Relaxed structures: Pm-3m FeNi3(100) on I4/mcm Ba3SiO5(001)

4 cells of FeNi3(100) on 1 of Ba3SiO5(001), with [001] along [100]; the film is strained by +3.5% and +3.5% in the plane and −3.8% along its normal. The learned potential PET-MAD placed the film on the substrate, for up to three pairs of terminations. DFT then relaxed up to 6 Å on each side of the interface, with the rest of the substrate held and the rest of the film rigid, and the same atoms of each slab alone.

The interface (24 Ba, 16 Fe, 48 Ni, 40 O and 8 Si atoms), relaxed in r2SCAN+rVV10:
136
Lattice="7.2517 0 0 0 7.2517 0 0 0 50.4" pbc="T T F"
O 7.238 7.24 6.801
Ba 6.087 1.927 6.864
Ba 1.157 5.317 6.86
O 0.989 2.771 8.477
O 6.267 4.454 8.46
O 4.512 1.065 8.569
O 2.743 6.19 8.555
Si 3.626 7.249 9.439
Si 0.001 3.621 9.462
Ba 3.626 3.628 9.534
Ba 0.002 0.002 9.585
O 2.65 0.859 10.472
O 6.375 2.658 10.472
O 0.876 4.599 10.46
O 4.601 6.378 10.466
O 0 0 12.274
Ba 4.944 1.318 12.274
Ba 1.318 2.308 12.274
O 3.626 3.626 12.274
Ba 5.934 4.944 12.274
Ba 2.308 5.934 12.274
O 2.697 0.929 14.101
O 6.323 2.697 14.101
O 0.929 4.555 14.101
O 4.555 6.323 14.101
Ba 0 0 15.084
Si 3.626 0 15.084
Si 0 3.626 15.084
Ba 3.626 3.626 15.084
O 4.555 0.929 16.068
O 0.929 2.697 16.068
O 6.323 4.555 16.068
O 2.697 6.323 16.068
O 0 0 17.895
Ba 2.308 1.318 17.895
Ba 5.934 2.308 17.895
O 3.626 3.626 17.895
Ba 1.318 4.944 17.895
Ba 4.944 5.934 17.895
O 4.555 0.929 19.721
O 0.929 2.697 19.721
O 6.323 4.555 19.721
O 2.697 6.323 19.721
Ba 0 0 20.705
Si 3.626 0 20.705
Si 0 3.626 20.705
Ba 3.626 3.626 20.705
O 2.697 0.929 21.689
O 6.323 2.697 21.689
O 0.929 4.555 21.689
O 4.555 6.323 21.689
Ba 4.94 1.304 23.52
Ba 1.298 2.322 23.535
Ba 5.955 4.93 23.536
Ba 2.312 5.948 23.52
O 0 0 23.607
O 3.626 3.626 23.553
O 2.762 0.974 25.312
O 6.304 2.73 25.298
O 0.95 4.522 25.298
O 4.49 6.278 25.311
Ba 3.626 3.627 26.16
Ba 0.001 0.001 26.259
Si 3.627 0.001 26.32
Si 0.001 3.626 26.328
O 0.955 2.614 27.182
O 6.298 4.639 27.181
O 4.608 0.859 27.308
O 2.647 6.394 27.308
Ba 2.401 1.585 28.927
Ba 4.854 5.669 28.927
O 3.629 3.626 29.771
Fe 3.626 3.631 31.545
Fe 0.004 3.635 31.826
Fe 0.004 0.003 31.858
Fe 3.627 0.005 31.928
Ni 1.797 1.79 31.945
Ni 5.446 1.777 31.864
Ni 1.81 5.486 31.866
Ni 5.458 5.474 31.945
Ni 5.453 0.023 33.529
Ni 7.234 1.827 33.506
Ni 3.635 1.851 33.499
Ni 1.833 3.641 33.477
Ni 5.424 3.622 33.476
Ni 0.022 5.436 33.507
Ni 3.621 5.412 33.5
Ni 1.804 7.24 33.53
Fe 0.002 0.006 35.196
Fe 3.628 0.006 35.179
Ni 1.814 1.825 35.182
Ni 5.439 1.829 35.197
Fe 0.002 3.631 35.176
Fe 3.628 3.632 35.19
Ni 1.818 5.435 35.197
Ni 5.443 5.438 35.182
Ni 1.815 0.006 36.873
Ni 5.441 0.006 36.873
Ni 0.002 1.819 36.873
Ni 3.628 1.819 36.873
Ni 1.815 3.632 36.873
Ni 5.441 3.632 36.873
Ni 0.002 5.445 36.873
Ni 3.628 5.445 36.873
Fe 0.002 0.006 38.558
Fe 3.628 0.006 38.558
Ni 1.815 1.819 38.558
Ni 5.441 1.819 38.558
Fe 0.002 3.632 38.558
Fe 3.628 3.632 38.558
Ni 1.815 5.445 38.558
Ni 5.441 5.445 38.558
Ni 1.815 0.006 40.244
Ni 5.441 0.006 40.244
Ni 0.002 1.819 40.244
Ni 3.628 1.819 40.244
Ni 1.815 3.632 40.244
Ni 5.441 3.632 40.244
Ni 0.002 5.445 40.244
Ni 3.628 5.445 40.244
Fe 0.002 0.006 41.929
Fe 3.628 0.006 41.929
Ni 1.815 1.819 41.929
Ni 5.441 1.819 41.929
Fe 0.002 3.632 41.929
Fe 3.628 3.632 41.929
Ni 1.815 5.445 41.929
Ni 5.441 5.445 41.929
Ni 1.815 0.006 43.615
Ni 5.441 0.006 43.615
Ni 0.002 1.819 43.615
Ni 3.628 1.819 43.615
Ni 1.815 3.632 43.615
Ni 5.441 3.632 43.615
Ni 0.002 5.445 43.615
Ni 3.628 5.445 43.615

The strained slab of Pm-3m FeNi3(100) alone (16 Fe and 48 Ni atoms), relaxed in r2SCAN+rVV10:
64
Lattice="7.2517 0 0 0 7.2517 0 0 0 25.6" pbc="T T F"
Fe 0.002 0.006 6.885
Fe 3.628 0.006 6.885
Fe 0.002 3.632 6.885
Fe 3.628 3.632 6.885
Ni 1.815 1.819 6.969
Ni 5.441 1.819 6.969
Ni 1.815 5.445 6.969
Ni 5.441 5.445 6.969
Ni 1.815 0.006 8.576
Ni 5.441 0.006 8.576
Ni 0.002 1.819 8.576
Ni 3.628 1.819 8.576
Ni 1.815 3.632 8.576
Ni 5.441 3.632 8.576
Ni 0.002 5.445 8.576
Ni 3.628 5.445 8.576
Fe 0.002 0.006 10.263
Fe 3.628 0.006 10.263
Ni 1.815 1.819 10.271
Ni 5.441 1.819 10.271
Fe 0.002 3.632 10.263
Fe 3.628 3.632 10.263
Ni 1.815 5.445 10.271
Ni 5.441 5.445 10.271
Ni 1.815 0.006 11.957
Ni 5.441 0.006 11.957
Ni 0.002 1.819 11.957
Ni 3.628 1.819 11.957
Ni 1.815 3.632 11.957
Ni 5.441 3.632 11.957
Ni 0.002 5.445 11.957
Ni 3.628 5.445 11.957
Fe 0.002 0.006 13.643
Fe 3.628 0.006 13.643
Ni 1.815 1.819 13.643
Ni 5.441 1.819 13.643
Fe 0.002 3.632 13.643
Fe 3.628 3.632 13.643
Ni 1.815 5.445 13.643
Ni 5.441 5.445 13.643
Ni 1.815 0.006 15.328
Ni 5.441 0.006 15.328
Ni 0.002 1.819 15.328
Ni 3.628 1.819 15.328
Ni 1.815 3.632 15.328
Ni 5.441 3.632 15.328
Ni 0.002 5.445 15.328
Ni 3.628 5.445 15.328
Fe 0.002 0.006 17.014
Fe 3.628 0.006 17.014
Ni 1.815 1.819 17.014
Ni 5.441 1.819 17.014
Fe 0.002 3.632 17.014
Fe 3.628 3.632 17.014
Ni 1.815 5.445 17.014
Ni 5.441 5.445 17.014
Ni 1.815 0.006 18.7
Ni 5.441 0.006 18.7
Ni 0.002 1.819 18.7
Ni 3.628 1.819 18.7
Ni 1.815 3.632 18.7
Ni 5.441 3.632 18.7
Ni 0.002 5.445 18.7
Ni 3.628 5.445 18.7

The interface (24 Ba, 16 Fe, 48 Ni, 40 O and 8 Si atoms), relaxed in r2SCAN+rVV10:
136
Lattice="7.2517 0 0 0 7.2517 0 0 0 50.4" pbc="T T F"
O 7.238 7.24 6.847
Ba 6.087 1.927 6.911
Ba 1.157 5.317 6.907
O 0.989 2.771 8.523
O 6.267 4.454 8.507
O 4.512 1.065 8.615
O 2.743 6.19 8.601
Si 0.001 3.621 9.508
Si 3.626 7.249 9.486
Ba 0.002 0.002 9.631
Ba 3.626 3.628 9.58
O 2.65 0.859 10.518
O 6.375 2.658 10.519
O 0.876 4.599 10.506
O 4.601 6.378 10.512
O 0 0 12.32
Ba 4.944 1.318 12.32
Ba 1.318 2.308 12.32
O 3.626 3.626 12.32
Ba 5.934 4.944 12.32
Ba 2.308 5.934 12.32
O 2.697 0.929 14.147
O 6.323 2.697 14.147
O 0.929 4.555 14.147
O 4.555 6.323 14.147
Ba 0 0 15.131
Si 3.626 0 15.131
Si 0 3.626 15.131
Ba 3.626 3.626 15.131
O 4.555 0.929 16.114
O 0.929 2.697 16.114
O 6.323 4.555 16.114
O 2.697 6.323 16.114
O 0 0 17.941
Ba 2.308 1.318 17.941
Ba 5.934 2.308 17.941
O 3.626 3.626 17.941
Ba 1.318 4.944 17.941
Ba 4.944 5.934 17.941
O 4.555 0.929 19.767
O 0.929 2.697 19.767
O 6.323 4.555 19.767
O 2.697 6.323 19.767
Ba 0 0 20.751
Si 3.626 0 20.751
Si 0 3.626 20.751
Ba 3.626 3.626 20.751
O 2.697 0.929 21.735
O 6.323 2.697 21.735
O 0.929 4.555 21.735
O 4.555 6.323 21.735
O 7.246 0.003 23.621
Ba 4.94 1.302 23.577
Ba 1.292 2.32 23.586
O 3.631 3.626 23.635
Ba 5.963 4.941 23.59
Ba 2.312 5.953 23.571
O 6.352 2.714 25.344
O 2.642 0.857 25.35
O 0.929 4.571 25.372
O 4.575 6.372 25.388
Ba 3.641 3.635 26.204
Ba 0.005 0.012 26.307
Si 3.618 0.021 26.387
Si 0.008 3.634 26.393
O 0.998 2.648 27.241
O 6.26 4.601 27.249
O 4.477 1.057 27.316
O 2.773 6.32 27.413
Ba 2.436 1.671 29.049
Ba 4.838 5.6 29.066
O 3.624 3.679 30.255
Ni 4.399 2.686 31.679
Ni 2.586 4.459 31.651
Ni 6.234 0.862 31.784
Ni 0.777 6.337 31.782
Ni 2.586 0.826 31.911
Ni 0.748 2.67 31.853
Ni 6.267 4.525 31.868
Ni 4.416 6.378 31.917
Ni 0.767 0.879 33.443
Ni 4.434 0.949 33.426
Fe 2.608 2.711 33.38
Fe 6.191 2.682 33.374
Ni 0.831 4.51 33.403
Ni 4.4 4.491 33.41
Fe 2.571 6.26 33.387
Fe 6.251 6.335 33.4
Ni 2.601 0.879 35.094
Ni 6.222 0.886 35.121
Ni 0.784 2.699 35.1
Ni 4.411 2.702 35.12
Ni 2.601 4.503 35.117
Ni 6.226 4.503 35.093
Ni 0.787 6.315 35.117
Ni 4.409 6.322 35.089
Ni 0.784 0.88 36.781
Ni 4.41 0.88 36.781
Fe 2.597 2.693 36.781
Fe 6.223 2.693 36.781
Ni 0.784 4.506 36.781
Ni 4.41 4.506 36.781
Fe 2.597 6.319 36.781
Fe 6.223 6.319 36.781
Ni 2.597 0.88 38.466
Ni 6.223 0.88 38.466
Ni 0.784 2.693 38.466
Ni 4.41 2.693 38.466
Ni 2.597 4.506 38.466
Ni 6.223 4.506 38.466
Ni 0.784 6.319 38.466
Ni 4.41 6.319 38.466
Ni 0.784 0.88 40.152
Ni 4.41 0.88 40.152
Fe 2.597 2.693 40.152
Fe 6.223 2.693 40.152
Ni 0.784 4.506 40.152
Ni 4.41 4.506 40.152
Fe 2.597 6.319 40.152
Fe 6.223 6.319 40.152
Ni 2.597 0.88 41.837
Ni 6.223 0.88 41.837
Ni 0.784 2.693 41.837
Ni 4.41 2.693 41.837
Ni 2.597 4.506 41.837
Ni 6.223 4.506 41.837
Ni 0.784 6.319 41.837
Ni 4.41 6.319 41.837
Ni 0.784 0.88 43.523
Ni 4.41 0.88 43.523
Fe 2.597 2.693 43.523
Fe 6.223 2.693 43.523
Ni 0.784 4.506 43.523
Ni 4.41 4.506 43.523
Fe 2.597 6.319 43.523
Fe 6.223 6.319 43.523

The strained slab of Pm-3m FeNi3(100) alone (16 Fe and 48 Ni atoms), relaxed in r2SCAN+rVV10:
64
Lattice="7.2517 0 0 0 7.2517 0 0 0 25.6" pbc="T T F"
Ni 2.6 0.885 6.984
Ni 6.226 0.885 6.984
Ni 0.787 2.698 6.984
Ni 4.413 2.698 6.983
Ni 2.6 4.511 6.984
Ni 6.226 4.511 6.984
Ni 0.787 6.324 6.984
Ni 4.413 6.324 6.983
Fe 2.6 2.698 8.54
Fe 6.226 2.698 8.54
Fe 2.6 6.324 8.54
Fe 6.226 6.324 8.54
Ni 0.787 0.885 8.581
Ni 4.413 0.885 8.581
Ni 0.787 4.511 8.581
Ni 4.413 4.511 8.581
Ni 2.6 0.885 10.277
Ni 6.226 0.885 10.277
Ni 0.787 2.698 10.277
Ni 4.413 2.698 10.277
Ni 2.6 4.511 10.277
Ni 6.226 4.511 10.277
Ni 0.787 6.324 10.277
Ni 4.413 6.324 10.277
Ni 0.787 0.885 11.957
Ni 4.413 0.885 11.957
Fe 2.6 2.698 11.957
Fe 6.226 2.698 11.957
Ni 0.787 4.511 11.957
Ni 4.413 4.511 11.957
Fe 2.6 6.324 11.957
Fe 6.226 6.324 11.957
Ni 2.6 0.885 13.643
Ni 6.226 0.885 13.643
Ni 0.787 2.698 13.643
Ni 4.413 2.698 13.643
Ni 2.6 4.511 13.643
Ni 6.226 4.511 13.643
Ni 0.787 6.324 13.643
Ni 4.413 6.324 13.643
Ni 0.787 0.885 15.328
Ni 4.413 0.885 15.328
Fe 2.6 2.698 15.328
Fe 6.226 2.698 15.328
Ni 0.787 4.511 15.328
Ni 4.413 4.511 15.328
Fe 2.6 6.324 15.328
Fe 6.226 6.324 15.328
Ni 2.6 0.885 17.014
Ni 6.226 0.885 17.014
Ni 0.787 2.698 17.014
Ni 4.413 2.698 17.014
Ni 2.6 4.511 17.014
Ni 6.226 4.511 17.014
Ni 0.787 6.324 17.014
Ni 4.413 6.324 17.014
Ni 0.787 0.885 18.7
Ni 4.413 0.885 18.7
Fe 2.6 2.698 18.7
Fe 6.226 2.698 18.7
Ni 0.787 4.511 18.7
Ni 4.413 4.511 18.7
Fe 2.6 6.324 18.7
Fe 6.226 6.324 18.7
